Relaxed point defects in TaVO5 (Pnma)

Each is one defect in a periodic cell, named by the atoms that it adds and removes. Nearby atoms may have rearranged, and its site needn't be the most stable one. Unless it was free, the lattice is the bulk crystal's, which may come from another functional.

O in place of one Ta atom (O81Ta15V16, charge -4, atomic moments summing to 0.8 μB), loosely relaxed in r2SCAN:
112
Lattice="0 11.0999 6.9745 0 11.0999 -6.9745 -11.8946 0 6.9745" pbc="T T T"
O -1.399 12.262 -4.644
O -3.738 12.487 -3.334
V -1.97 12.319 -3.154
O -1.598 10.804 -2.366
O -1.655 16.426 -2.416
O -1.314 13.693 -2.268
O -1.399 8.062 -2.19
O -4.951 9.7 -1.34
O -7.221 11.242 -1.269
O -4.963 15.338 -1.337
Ta -0.766 4.17 -1.206
Ta -0.666 15.185 -1.159
Ta -0.656 9.647 -1.076
O -0.046 5.676 -0.277
V -7.791 12.568 -0.271
O -2.452 4.271 -0.144
O -2.445 9.624 -0.078
O -0.054 11.167 -0.079
O -9.371 12.437 -0.131
O -2.439 15.142 -0.136
O -0.141 16.727 -0.097
O -0.04 2.992 0.114
V -4.128 9.773 0.181
V -4.11 15.334 0.164
V -4.115 4.217 0.272
O -4.591 5.71 0.934
O -4.489 11.254 0.962
O -4.405 16.806 0.98
O -4.676 14.029 1.116
O -4.658 8.478 1.153
O -4.665 19.59 1.166
O -6.989 12.446 1.312
O -4.407 2.937 1.371
O -7.008 7.09 1.383
O -0.843 6.722 2.253
Ta -5.368 12.531 2.313
O -0.873 12.469 2.303
O -0.85 18.039 2.27
Ta -5.22 1.41 2.443
Ta -5.288 6.972 2.408
O -10.255 7.985 2.443
O -10.463 10.691 2.352
Ta -5.25 18.081 2.38
O -9.664 13.793 2.9
O -3.512 6.928 3.172
O -3.539 12.601 3.195
O -3.465 18.215 3.204
V -10.023 9.483 3.295
O -5.901 5.468 3.359
O -5.833 11.032 3.405
V -9.862 15.314 3.354
O -6.138 2.685 3.547
O -6.092 13.833 3.531
O -5.634 16.551 3.478
O -6.029 19.292 3.584
O -8.405 4.292 3.677
V -1.847 6.779 3.675
O -5.91 8.245 3.68
O -8.297 9.678 3.714
V -1.91 12.397 3.688
V -1.827 17.97 3.671
O -8.25 15.848 3.833
O -1.716 10.886 4.438
O -1.674 16.43 4.419
O -11.062 4.127 4.607
Ta -6.67 4.173 4.596
O -1.449 8.073 4.615
Ta -6.62 9.767 4.59
Ta -6.567 15.337 4.604
Ta -6.651 20.86 4.583
O -10.97 15.363 4.738
O -10.986 9.548 4.789
O -1.496 13.661 4.77
O -7.292 5.777 5.736
O -7.328 11.284 5.749
O -4.962 9.878 5.756
O -4.989 15.037 5.8
Ta -0.689 9.836 5.91
O -7.573 14.067 5.864
O -7.426 3.032 5.985
O -7.043 16.817 5.974
O -7.437 19.569 5.981
O -7.337 8.529 6.084
O -0.162 11.273 6.708
V -7.781 12.604 6.719
V -7.748 7.031 6.779
V -7.746 18.115 6.81
O -2.444 9.587 6.855
O -9.456 17.901 7.009
O -11.782 19.533 7.046
O -9.443 6.959 7.055
O -11.795 13.951 7.102
O -11.869 8.375 7.171
V -4.093 9.815 7.22
O -9.446 12.431 7.152
Ta -11.177 6.808 8.046
Ta -11.185 18.037 7.973
O -4.322 11.29 8.074
Ta -11.189 12.448 8.077
O -6.804 12.616 8.115
O -11.49 2.528 8.2
O -6.912 6.837 8.284
O -10.42 5.247 9.018
O -10.504 16.38 9.116
O -10.467 10.867 9.194
O -10.315 8.065 9.423
O -10.26 13.634 9.454
V -10.071 9.561 10.21
O -5.995 10.958 10.234
V -10.058 15.166 10.183
O -8.406 9.664 10.678
O -11.044 9.642 11.6

O in place of one V atom (O81Ta16V15, charge +1, atomic moments summing to 1.7 μB), loosely relaxed in r2SCAN:
112
Lattice="0 11.0999 6.9745 0 11.0999 -6.9745 -11.8946 0 6.9745" pbc="T T T"
O -0.949 12.482 -4.68
O -3.574 12.438 -3.609
V -1.832 6.924 -3.265
V -1.866 12.456 -3.225
O -1.463 5.53 -2.374
O -1.565 16.573 -2.365
O -1.551 8.299 -2.345
O -1.519 11.056 -2.349
O -1.524 13.832 -2.303
O -4.911 15.334 -1.374
O -5.027 9.854 -1.255
Ta -0.664 4.099 -1.161
O -7.43 11.159 -1.134
Ta -0.742 9.703 -1.007
Ta -0.654 15.196 -1.04
O -2.407 4.139 -0.186
V -7.815 12.513 -0.173
O -2.505 9.703 -0.11
O -2.418 15.344 -0.11
O -0.004 2.755 0.022
O -0.006 5.489 -0.002
O -0.038 8.259 0.027
O -0.025 19.454 0.034
O -0.068 11.047 0.05
V -4.096 15.441 0.105
V -4.061 4.139 0.197
V -4.187 9.737 0.236
O -9.494 12.481 0.195
O -4.53 16.838 0.94
O -4.441 5.587 1.047
O -4.575 14.035 1.046
O -4.609 8.32 1.058
Ta -11.244 12.462 1.118
O -4.618 19.534 1.148
O -4.412 2.817 1.194
O -4.609 11.08 1.23
O -6.925 6.863 1.267
O -6.922 12.469 1.291
Ta -5.162 12.716 2.23
Ta -5.235 6.837 2.32
O -0.942 6.833 2.284
O -0.911 12.451 2.32
O -0.894 18.05 2.269
Ta -5.232 1.392 2.41
O -10.39 8.288 2.406
O -10.466 11.057 2.393
O -10.422 13.819 2.414
Ta -5.238 18.109 2.415
O -3.556 12.522 3.233
O -3.564 6.944 3.303
V -10.116 9.685 3.319
V -10.041 15.204 3.306
O -3.525 17.991 3.261
O -5.898 16.581 3.414
O -5.998 2.724 3.535
O -5.959 5.518 3.461
O -5.99 8.267 3.464
O -6.044 11.158 3.571
O -5.973 13.816 3.553
O -5.926 19.395 3.594
O -8.363 4.213 3.696
V -1.881 6.869 3.742
V -1.836 12.452 3.671
O -8.422 9.704 3.789
O -8.366 15.143 3.8
Ta -6.666 4.144 4.585
O -1.542 11.023 4.588
O -6.791 11.557 4.609
O -1.473 13.851 4.61
Ta -6.598 15.313 4.567
Ta -6.682 20.848 4.605
O -10.963 4.106 4.683
O -1.488 8.243 4.652
Ta -6.744 9.408 4.662
O -11.063 9.655 4.737
O -11.013 15.249 4.718
O -5.146 9.787 5.739
O -4.988 15.198 5.727
Ta -0.727 9.715 5.845
O -7.365 16.693 5.81
O -7.384 2.836 5.958
O -7.326 5.545 5.953
O -7.482 8.344 6.021
O -7.36 19.486 5.962
O -7.371 14.049 6.332
O -2.51 9.674 6.778
O -6.587 13.074 6.774
V -7.787 18.051 6.765
V -7.83 6.85 6.894
O -9.491 12.308 6.917
O -11.891 16.674 6.941
O -0.061 11.095 6.982
O -11.881 13.867 7.015
O -9.472 18.061 7.112
O -9.499 6.812 7.161
V -4.165 9.774 7.168
Ta -10.888 12.42 7.938
O -4.482 11.209 8.012
Ta -11.212 18.051 8.048
Ta -11.279 6.857 8.101
O -6.867 12.77 8.087
O -6.985 6.912 8.363
O -10.353 11.038 9.346
O -10.289 13.827 9.307
O -10.425 16.613 9.3
O -10.366 5.489 9.361
O -10.443 8.257 9.355
V -10.073 9.645 10.249
V -10.036 15.235 10.196
O -6.069 11.069 10.323
O -8.398 9.599 10.704
O -11.02 9.689 11.697

O in place of one V atom (O81Ta16V15, charge +3), loosely relaxed in r2SCAN:
112
Lattice="0 11.0999 6.9745 0 11.0999 -6.9745 -11.8946 0 6.9745" pbc="T T T"
O -1 12.5 -4.759
O -3.565 12.623 -3.491
O -5.937 11.072 -3.448
V -1.835 7.001 -3.282
V -1.812 12.538 -3.252
O -1.547 5.592 -2.388
O -1.47 11.141 -2.377
O -1.352 13.91 -2.397
O -1.609 8.365 -2.312
O -1.535 16.68 -2.344
O -5.066 15.123 -1.33
O -5.026 9.68 -1.238
Ta -0.718 4.187 -1.134
Ta -0.727 9.74 -1.075
O -7.452 11.03 -1.1
Ta -0.692 15.318 -1.068
O -2.508 4.05 -0.279
V -7.829 12.476 -0.263
O -2.461 15.215 -0.204
O -2.435 9.801 -0.132
O -0.026 2.807 -0.027
O -0.066 5.582 -0.002
O -0.054 8.359 0.034
O -0.071 16.721 0.038
V -4.166 4.011 0.141
V -4.156 15.242 0.144
V -4.125 9.717 0.226
O -9.5 12.504 0.185
O -4.589 16.69 0.925
O -4.54 2.621 1.048
O -4.483 5.426 1.064
O -6.856 6.792 1.127
O -4.486 8.296 1.106
O -4.535 11.111 1.098
Ta -11.238 12.53 1.095
O -6.906 12.546 1.178
O -4.554 13.934 1.154
O -0.966 12.391 2.207
Ta -5.196 18.135 2.249
Ta -5.211 6.801 2.263
O -0.907 6.954 2.299
O -10.249 8.371 2.3
O -0.787 18.187 2.333
Ta -5.073 1.221 2.411
O -10.477 11.138 2.403
Ta -5.321 12.492 2.372
O -10.534 13.908 2.414
O -3.482 18.098 3.083
O -6.065 2.834 3.322
O -3.565 6.956 3.287
O -6.163 8.177 3.314
V -10.08 9.745 3.275
O -3.587 12.524 3.301
V -10.083 15.301 3.272
O -6.042 11.03 3.359
O -5.885 16.673 3.355
O -5.881 19.47 3.378
O -5.934 5.509 3.468
O -6.093 13.757 3.585
O -8.409 4.214 3.684
V -1.882 6.966 3.728
V -1.905 12.499 3.688
O -8.388 15.193 3.671
O -8.429 9.856 3.885
Ta -6.629 9.56 4.394
Ta -6.611 15.384 4.403
O -1.451 13.909 4.5
O -1.535 8.363 4.627
O -11.087 9.607 4.649
O -1.576 11.144 4.64
Ta -6.644 20.763 4.611
O -11.013 4.273 4.719
Ta -6.768 4.336 4.701
O -10.991 15.418 4.723
O -4.605 9.475 5.194
O -5.151 15.116 5.708
O -7.333 19.222 5.721
O -7.464 2.755 5.767
Ta -0.641 9.754 5.826
O -5.377 10.58 5.843
O -7.409 5.704 5.856
O -7.489 16.396 5.86
O -7.296 8.552 5.998
V -7.788 17.885 6.678
V -7.825 7.119 6.799
O -2.445 9.719 6.826
O -11.8 11.146 6.899
O -11.839 19.48 6.93
V -4.11 9.725 7.018
O -0.036 11.133 6.969
O -11.825 13.928 6.979
O -9.498 7.092 7.083
O -9.36 12.895 7.125
O -9.455 18.003 7.074
O -7.17 12.848 7.321
O -8.246 12.169 7.472
O -4.594 8.308 7.783
Ta -11.256 6.95 8.082
Ta -11.285 12.507 8.116
Ta -11.157 18.094 8.057
O -4.417 10.996 8.208
O -6.989 6.997 8.258
O -10.263 11.139 9.188
O -10.358 5.579 9.286
O -10.42 8.358 9.332
O -10.409 16.653 9.287
O -6.923 13.25 9.411
O -10.502 13.854 9.434
V -10.022 9.761 10.175
V -10.092 15.289 10.238
O -8.37 9.674 10.641
O -11.024 9.851 11.595

O in place of one V atom (O81Ta16V15, charge -1), loosely relaxed in r2SCAN:
112
Lattice="0 11.0999 6.9745 0 11.0999 -6.9745 -11.8946 0 6.9745" pbc="T T T"
O -0.972 12.425 -4.738
O -3.474 12.59 -3.533
O -5.783 10.984 -3.442
V -1.856 12.429 -3.227
O -1.519 16.515 -2.463
O -1.538 5.417 -2.432
O -1.583 10.937 -2.404
O -1.448 8.181 -2.289
O -1.341 13.762 -2.272
O -5.082 9.593 -1.159
O -7.397 11.188 -1.152
O -5.058 15.289 -1.201
Ta -0.686 4.093 -1.126
Ta -0.685 15.199 -1.052
Ta -0.758 9.726 -1.049
O -2.444 4.112 -0.178
V -7.823 12.532 -0.183
O -2.451 15.26 -0.178
O -0.009 5.574 -0.1
O -2.499 9.523 -0.144
O -0.07 16.757 -0.076
O -0.272 11.135 0.043
V -4.113 4.17 0.205
O -9.484 12.441 0.244
V -4.12 15.334 0.235
V -4.15 9.727 0.267
O -4.426 5.683 0.974
O -4.419 11.259 0.971
O -4.423 16.807 1.027
Ta -11.267 12.447 1.143
O -4.548 19.59 1.148
O -4.515 2.91 1.242
O -6.867 6.928 1.248
O -6.886 12.499 1.246
O -4.543 14.011 1.219
O -4.601 8.485 1.333
O -0.902 6.867 2.229
Ta -5.38 1.373 2.337
O -0.951 12.531 2.306
O -0.908 18.033 2.274
Ta -5.226 18.152 2.343
Ta -5.22 6.84 2.359
O -10.499 10.982 2.356
Ta -5.225 12.476 2.383
O -10.333 8.223 2.487
O -10.444 13.763 2.489
O -3.517 6.919 3.302
V -10.069 9.668 3.338
O -5.885 10.951 3.337
O -3.543 12.454 3.312
V -10.062 15.205 3.298
O -3.531 18.075 3.296
O -5.887 5.424 3.397
O -5.876 16.591 3.353
O -6.03 2.694 3.622
O -6 8.155 3.642
O -5.984 13.788 3.559
O -6.004 19.344 3.57
O -8.392 4.235 3.698
V -1.818 6.848 3.69
V -1.83 12.417 3.695
O -8.359 15.206 3.7
V -1.846 17.972 3.718
O -8.379 9.821 3.788
Ta -6.597 9.627 4.522
O -1.455 10.939 4.497
Ta -6.589 15.331 4.475
Ta -6.66 4.131 4.608
Ta -6.644 20.844 4.603
O -11.002 4.051 4.679
O -1.378 8.173 4.658
O -1.466 13.754 4.712
O -11.02 9.694 4.764
O -10.955 15.305 4.754
O -7.161 12.024 5.259
O -7.321 5.787 5.745
O -5.07 15.162 5.745
Ta -0.658 9.688 5.833
O -5.137 9.971 5.804
O -7.354 16.653 5.816
O -7.505 19.447 5.913
O -7.527 2.913 5.978
O -7.464 8.595 6.021
O -7.579 13.984 6.115
O -7.61 12.686 6.248
O -2.453 9.655 6.698
V -7.774 7.062 6.751
O -9.728 12.248 6.802
V -7.79 18.021 6.763
O -0.044 11.148 6.897
O -11.856 8.359 7.041
O -11.86 2.821 7.067
O -9.45 6.918 7.119
O -11.87 13.985 7.118
O -11.842 19.511 7.079
V -4.086 9.85 7.185
O -9.463 17.97 7.174
Ta -11.202 6.901 8.033
Ta -11.024 12.424 7.961
O -4.213 11.244 8.117
Ta -11.217 18.02 8.072
O -6.877 6.966 8.216
O -6.817 12.295 8.332
O -10.42 5.431 9.28
O -10.476 10.973 9.295
O -10.253 13.736 9.341
O -10.495 16.523 9.28
O -10.353 8.193 9.395
V -10.031 9.636 10.227
V -10.047 15.177 10.209
O -8.348 9.736 10.617
O -10.923 9.642 11.709

O in place of one V atom (O81Ta16V15, charge -3), loosely relaxed in r2SCAN:
112
Lattice="0 11.0999 6.9745 0 11.0999 -6.9745 -11.8946 0 6.9745" pbc="T T T"
O -0.95 12.47 -4.785
O -3.452 12.564 -3.579
O -5.849 11.053 -3.503
V -1.84 12.431 -3.279
O -1.523 10.938 -2.468
O -1.493 16.517 -2.455
O -1.344 8.178 -2.313
O -1.324 13.758 -2.295
O -5.024 9.726 -1.176
O -7.356 11.268 -1.178
O -4.964 15.31 -1.214
Ta -0.709 4.13 -1.134
Ta -0.701 9.731 -1.107
Ta -0.633 15.199 -1.123
O -7.495 8.576 -0.942
O -2.413 4.157 -0.213
O -0.038 5.629 -0.158
O -2.428 9.666 -0.165
V -7.774 12.564 -0.179
O -0.111 11.167 -0.056
O -2.352 15.186 -0.142
O -0.034 16.715 -0.098
O -9.457 12.473 0.193
V -4.044 15.333 0.236
V -4.104 4.272 0.255
V -4.1 9.781 0.267
O -4.343 16.797 1.04
O -4.388 5.703 1.128
O -4.434 11.216 1.096
Ta -11.222 12.481 1.106
O -4.492 2.933 1.213
O -4.525 14.022 1.206
O -4.459 19.576 1.199
O -6.845 6.977 1.262
O -4.503 8.454 1.251
O -6.855 12.514 1.28
O -0.978 6.892 2.192
O -0.815 12.5 2.193
O -0.962 18.004 2.188
O -10.51 10.971 2.273
Ta -5.283 7.026 2.473
O -10.473 8.185 2.478
Ta -5.266 12.583 2.469
O -10.378 13.739 2.456
Ta -5.268 17.994 2.457
V -10.034 15.225 3.236
V -10.077 9.647 3.257
O -3.463 12.506 3.259
O -3.52 6.998 3.394
O -5.88 16.599 3.387
O -3.495 18.098 3.356
O -5.902 5.533 3.476
O -8.385 9.653 3.515
O -5.956 11.123 3.524
O -8.363 15.393 3.507
O -5.97 2.747 3.605
O -6.016 8.32 3.616
V -1.766 12.421 3.612
O -5.964 13.836 3.629
O -5.963 19.373 3.611
O -8.362 4.238 3.706
V -1.827 6.867 3.691
V -1.819 17.978 3.681
O -1.444 10.957 4.416
O -1.499 16.493 4.46
Ta -6.591 4.16 4.605
O -1.33 8.196 4.622
O -1.384 13.724 4.643
Ta -6.584 20.871 4.572
O -10.97 4.077 4.66
O -10.937 9.726 4.744
Ta -6.741 9.824 4.657
O -10.906 15.312 4.721
Ta -6.802 15.195 4.803
O -7.743 11.132 5.749
O -7.358 16.961 5.708
O -5.144 9.79 5.822
O -5.06 15.369 5.82
O -7.338 5.656 5.864
O -7.55 8.422 5.899
Ta -0.68 9.705 5.853
O -7.678 14.208 5.929
O -7.45 2.931 5.993
O -2.429 9.706 6.682
V -7.787 6.994 6.785
O -8.722 10.893 6.756
V -7.776 18.188 6.779
O -0.036 11.186 6.851
O -9.454 12.11 6.919
O -11.827 2.859 7.033
O -11.842 8.403 7.043
O -11.654 13.939 6.991
O -11.848 19.502 7.034
O -9.473 6.882 7.18
V -4.104 9.792 7.204
O -9.467 18.058 7.17
Ta -11.227 6.913 8.036
Ta -11.026 12.44 7.997
Ta -11.208 18.011 8.049
O -4.343 11.234 8.062
O -6.842 7.039 8.215
O -6.923 12.481 8.311
O -10.564 5.413 9.232
Ta -5.441 12.528 9.197
O -10.427 10.963 9.251
O -10.226 13.735 9.337
O -10.473 16.524 9.256
O -10.395 8.178 9.432
V -10.018 9.632 10.236
V -10.01 15.191 10.211
O -8.346 9.703 10.632
O -10.918 9.701 11.697

O in place of one V atom (O81Ta16V15, charge -5), loosely relaxed in r2SCAN:
112
Lattice="0 11.0999 6.9745 0 11.0999 -6.9745 -11.8946 0 6.9745" pbc="T T T"
O -0.982 12.551 -4.818
O -3.476 12.515 -3.619
V -1.856 7.049 -3.282
O -5.969 11.258 -3.289
V -1.86 12.579 -3.302
O -1.518 8.489 -2.465
O -1.49 14.049 -2.464
O -1.463 5.708 -2.291
O -1.383 11.226 -2.342
O -1.393 16.801 -2.322
O -5.045 9.716 -1.185
O -5.003 15.333 -1.169
Ta -0.73 4.214 -1.133
Ta -0.69 9.824 -1.078
Ta -0.679 15.258 -1.093
O -7.514 10.98 -0.989
O -2.449 9.821 -0.178
V -7.787 12.453 -0.195
O -2.407 15.331 -0.156
O -0.025 2.742 -0.128
O -2.416 4.188 -0.139
O -0.097 8.281 -0.09
O -0.048 13.869 -0.058
O -0.057 19.417 -0.075
O -11.797 11.073 0.031
V -4.119 4.14 0.222
O -9.463 12.573 0.208
V -4.113 9.663 0.255
V -4.079 15.205 0.271
O -4.492 2.674 0.978
O -4.337 8.142 0.976
O -4.395 13.708 1.005
O -4.421 19.361 0.991
Ta -11.237 12.556 1.095
O -6.853 6.95 1.24
O -4.535 5.431 1.254
O -4.601 10.906 1.302
O -6.873 12.482 1.258
O -4.469 16.501 1.297
O -0.907 7 2.238
O -0.917 18.075 2.24
O -10.488 8.467 2.323
O -0.978 12.569 2.25
O -10.517 14.016 2.309
Ta -5.248 6.959 2.407
Ta -5.334 17.982 2.429
O -10.452 11.251 2.454
Ta -5.297 12.5 2.484
V -10.03 4.257 3.254
O -3.503 6.922 3.319
O -5.77 8.565 3.254
V -10.057 9.81 3.278
O -3.544 12.442 3.329
O -5.822 14.079 3.318
V -10.049 15.357 3.262
O -3.511 18.107 3.297
O -5.883 19.595 3.367
O -5.856 3.001 3.47
O -6.019 5.752 3.637
O -8.365 9.786 3.557
O -8.382 15.283 3.602
O -6.016 16.85 3.636
O -8.376 4.209 3.708
V -1.815 7.018 3.685
O -6.12 11.34 3.727
V -1.837 12.578 3.658
O -1.533 8.477 4.533
O -1.547 14.053 4.507
Ta -6.643 9.66 4.591
O -1.369 11.237 4.641
Ta -6.6 20.857 4.553
O -10.999 4.232 4.683
Ta -6.641 4.247 4.679
Ta -6.723 15.083 4.744
O -10.936 15.347 4.734
O -10.931 9.746 4.759
O -7.182 7.825 5.229
O -4.975 9.729 5.679
O -7.204 13.711 5.69
O -4.976 15.394 5.737
O -7.34 2.665 5.797
O -7.333 19.308 5.774
Ta -0.732 9.796 5.856
O -7.469 5.457 6.012
O -7.539 16.541 5.971
O -7.6 9.979 6.25
V -7.76 7.104 6.699
O -2.412 9.841 6.819
V -7.784 18.014 6.757
O -9.549 12.481 6.893
O -11.883 5.502 7.036
O -9.512 6.94 7.027
O -11.843 16.646 7.019
O -11.89 11.049 7.083
O -9.47 18.162 7.145
O -7.871 9.003 7.208
V -4.137 9.722 7.192
Ta -10.913 12.532 7.946
Ta -11.152 6.987 7.996
Ta -11.214 18.103 8.043
O -6.833 6.865 8.174
O -4.627 11.023 8.163
O -7.088 12.555 8.491
O -10.443 8.446 9.232
Ta -5.539 12.576 9.256
O -10.392 14.012 9.264
O -10.383 5.702 9.389
O -10.353 11.235 9.426
O -10.348 16.798 9.378
V -10.039 9.776 10.224
O -8.376 9.708 10.671
O -10.977 9.709 11.664

O in place of one V atom (O81Ta16V15, charge +2, atomic moments summing to 0.9 μB), loosely relaxed in r2SCAN:
112
Lattice="0 11.0999 6.9745 0 11.0999 -6.9745 -11.8946 0 6.9745" pbc="T T T"
O -0.998 12.498 -4.75
O -3.611 12.543 -3.672
V -1.841 6.981 -3.286
V -1.935 12.505 -3.295
O -1.572 5.55 -2.427
O -1.569 11.11 -2.388
O -1.503 13.877 -2.372
O -1.565 8.327 -2.303
O -1.58 16.654 -2.332
O -5.019 9.767 -1.285
O -5.009 15.237 -1.267
Ta -0.72 4.169 -1.163
Ta -0.743 9.773 -1.102
O -7.436 11.125 -1.134
Ta -0.701 15.24 -1.112
O -2.494 4.099 -0.301
V -7.843 12.534 -0.237
O -0.042 5.588 -0.083
O -2.442 9.816 -0.124
O -2.404 15.184 -0.119
O -0.036 2.808 -0.033
O -0.069 8.38 0.033
O -0.043 16.667 -0.01
O -0.038 19.453 -0.009
V -4.159 4.073 0.111
V -4.143 9.753 0.196
O -9.516 12.508 0.173
V -4.107 15.286 0.208
O -4.516 2.672 0.98
O -4.51 16.742 0.981
O -4.479 5.474 1.054
O -6.889 6.805 1.127
O -4.533 8.33 1.057
O -4.57 11.135 1.08
Ta -11.276 12.507 1.088
O -6.927 12.558 1.211
O -4.577 13.976 1.179
O -0.889 12.522 2.15
Ta -5.322 1.335 2.292
Ta -5.233 6.838 2.252
O -0.908 6.875 2.274
O -10.292 8.334 2.298
O -10.484 11.1 2.348
O -0.818 18.125 2.31
Ta -5.199 18.208 2.256
Ta -5.327 12.511 2.383
O -10.499 13.871 2.38
O -6.817 2.57 2.493
O -3.496 18.145 3.124
O -3.567 6.97 3.248
V -10.097 9.719 3.246
O -3.553 12.474 3.237
V -10.083 15.282 3.215
O -6.156 8.226 3.302
O -5.915 16.712 3.318
O -6.082 11.086 3.388
O -5.877 19.508 3.419
O -5.949 5.549 3.456
O -5.875 2.841 3.592
V -1.865 12.483 3.617
O -6.053 13.805 3.589
V -1.886 6.929 3.705
O -8.397 15.184 3.671
O -8.411 4.312 3.797
O -8.444 9.827 3.841
Ta -6.642 9.589 4.404
Ta -6.62 15.433 4.382
O -1.484 11.099 4.507
O -1.499 13.859 4.52
O -11.06 4.164 4.617
O -1.529 8.33 4.589
O -11.106 9.628 4.625
O -11.052 15.404 4.626
Ta -6.666 20.842 4.593
Ta -6.704 4.359 4.734
O -4.641 9.496 5.173
O -5.16 15.204 5.686
Ta -0.699 9.724 5.837
O -5.399 10.611 5.846
O -7.506 16.482 5.813
O -7.341 19.314 5.765
O -7.476 2.861 5.873
O -7.32 5.765 5.9
O -7.316 8.599 6.004
V -7.809 17.951 6.668
V -7.815 7.157 6.81
O -2.471 9.782 6.765
O -0.059 11.131 6.932
O -11.762 11.153 6.864
O -11.686 13.891 6.884
V -4.15 9.805 7.04
O -9.484 18.054 7.044
O -9.499 7.1 7.062
O -9.116 12.333 7.265
O -6.908 12.006 7.647
O -4.616 8.36 7.801
Ta -11.265 6.956 8.038
Ta -11.193 18.049 8.024
Ta -11.174 12.494 8.085
O -4.4 11.039 8.189
O -8.164 11.977 8.186
O -6.995 7.069 8.284
O -10.343 5.534 9.199
O -10.44 11.076 9.327
O -10.283 13.852 9.299
O -10.388 16.646 9.27
O -10.446 8.29 9.351
V -10.07 9.682 10.234
V -10.037 15.28 10.204
O -6.07 11.112 10.388
O -8.4 9.653 10.649
O -10.997 9.703 11.689

O in place of one V atom (O81Ta16V15, charge +4, atomic moments summing to 0.9 μB), loosely relaxed in r2SCAN:
112
Lattice="0 11.0999 6.9745 0 11.0999 -6.9745 -11.8946 0 6.9745" pbc="T T T"
O -0.971 12.495 -4.747
O -3.538 12.583 -3.486
V -1.819 6.992 -3.276
V -1.777 12.53 -3.241
O -1.543 5.582 -2.38
O -1.44 11.141 -2.36
O -1.359 13.914 -2.389
O -1.595 8.361 -2.309
O -1.548 16.682 -2.315
O -5.081 15.154 -1.301
O -5.045 9.734 -1.24
O -7.458 11.079 -1.153
Ta -0.721 4.174 -1.125
Ta -0.729 9.72 -1.066
Ta -0.695 15.318 -1.054
V -7.834 12.503 -0.29
O -2.499 4.059 -0.231
O -2.463 15.218 -0.183
O -2.449 9.81 -0.138
O -0.032 2.798 -0.021
O -0.004 5.569 -0.046
V -4.168 4.032 0.146
O -0.079 8.347 0.055
O -0.042 16.7 0.057
V -4.138 9.741 0.227
O -9.503 12.511 0.15
V -4.156 15.252 0.168
O -4.587 16.702 0.941
O -4.613 2.644 1.063
O -4.489 5.449 1.052
O -6.855 6.829 1.129
O -4.511 8.324 1.119
O -4.536 11.133 1.106
Ta -11.223 12.519 1.093
O -6.926 12.556 1.164
O -4.561 13.95 1.188
O -1.062 12.42 2.239
Ta -5.213 6.825 2.273
O -0.927 6.88 2.283
O -10.238 8.354 2.318
Ta -5.177 18.146 2.265
O -0.775 18.174 2.34
Ta -4.983 1.184 2.374
O -10.452 11.126 2.397
Ta -5.366 12.503 2.369
O -10.502 13.899 2.407
O -3.465 18.1 3.089
O -3.568 6.958 3.296
V -10.074 9.736 3.286
O -6.081 11.028 3.348
V -10.082 15.296 3.274
O -6.078 2.798 3.374
O -5.928 5.461 3.436
O -6.176 8.142 3.373
O -3.658 12.49 3.363
O -5.89 16.695 3.357
O -5.835 19.509 3.381
O -6.121 13.762 3.6
O -8.417 4.241 3.726
V -1.881 6.952 3.728
O -8.392 15.205 3.701
V -1.994 12.481 3.758
O -8.428 9.842 3.906
Ta -6.622 9.566 4.41
Ta -6.609 15.409 4.408
O -11.076 4.118 4.623
O -1.485 8.358 4.588
O -1.564 13.891 4.564
Ta -6.645 20.785 4.587
O -11.082 9.606 4.659
O -1.615 11.122 4.676
O -11.003 15.405 4.716
Ta -6.783 4.428 4.77
O -4.565 9.483 5.166
O -5.12 15.134 5.697
O -7.339 19.254 5.704
O -7.467 2.803 5.766
Ta -0.611 9.738 5.83
O -5.307 10.603 5.808
O -7.396 5.816 5.868
O -7.465 16.409 5.884
O -7.285 8.664 6.076
V -7.775 17.914 6.675
V -7.825 7.219 6.848
O -2.411 9.636 6.825
O -11.792 11.137 6.914
O -11.813 19.462 6.926
V -4.073 9.687 6.986
O -0.039 11.12 6.98
O -7.173 12.486 6.997
O -11.851 13.904 6.984
O -9.495 7.169 7.119
O -9.317 12.89 7.051
O -9.439 18.005 7.082
O -8.329 12.067 7.341
O -4.593 8.295 7.765
Ta -11.266 6.935 8.094
Ta -11.143 18.092 8.066
O -4.334 10.984 8.188
Ta -11.417 12.491 8.176
O -6.997 7.048 8.301
O -10.295 11.152 9.183
O -10.344 5.575 9.283
O -10.354 13.828 9.269
O -10.392 16.638 9.304
O -10.472 8.36 9.357
O -6.876 13.364 9.434
V -10.029 9.768 10.166
V -10.07 15.248 10.199
O -5.989 11.114 10.428
O -8.37 9.667 10.601
O -10.998 9.886 11.606
